Relaxed structures from a DFT study of a free-standing (101) film of 8 cation layers cut from monoclinic (P21/c) HfO2; bare

They can include metastable forms, forms that only their symmetry keeps from distorting, and reference structures, such as a clean host or a free molecule. Many lattices were held, and may come from another functional. Learned potentials proposed many of the starting structures, and made any amorphous part.

A film (16 Hf and 32 O atoms), relaxed in r2SCAN+rVV10:
48
Lattice="5.1829 0 0 0 7.8778 0 0 0 26.6" pbc="T T F"
O 1.526 1.452 6.988
O 4.032 6.468 7.205
O 3.733 3.232 7.373
Hf 0.329 0.046 7.604
Hf 4.982 4.725 7.673
O 1.377 6.205 7.688
Hf 2.526 2.255 8.577
O 3.961 0.622 8.813
O 1.068 3.623 8.827
Hf 2.827 6.659 9.129
O 1.323 0.387 9.36
O 4.224 5.178 9.421
O 3.814 2.638 10.459
O 1.67 5.631 10.495
Hf 4.971 0.883 10.844
Hf 0.262 4.175 10.811
O 3.543 7.295 11.012
O 1.248 2.42 11.145
O 3.948 4.65 12.211
O 0.919 7.676 12.19
Hf 2.381 6.299 12.388
Hf 2.799 2.856 12.48
O 4.235 1.457 12.722
O 1.287 4.495 12.725
O 1.642 1.847 13.876
O 3.878 6.685 13.873
Hf 0.209 0.445 14.118
Hf 4.972 4.88 14.21
O 3.511 3.503 14.409
O 1.358 6.529 14.387
O 3.839 0.882 15.451
O 0.951 3.883 15.586
Hf 2.381 2.418 15.755
Hf 2.854 7.004 15.787
O 1.224 0.663 16.139
O 4.265 5.55 16.103
O 3.916 2.916 17.24
O 1.636 6.001 17.179
Hf 0.239 4.521 17.468
O 1.372 2.679 17.787
O 3.664 7.555 17.771
Hf 5.119 1.047 18.024
O 3.972 4.973 18.909
Hf 2.396 6.454 18.926
Hf 2.922 3.256 18.995
O 1.146 0.069 19.225
O 1.445 4.713 19.396
O 4.119 1.849 19.612
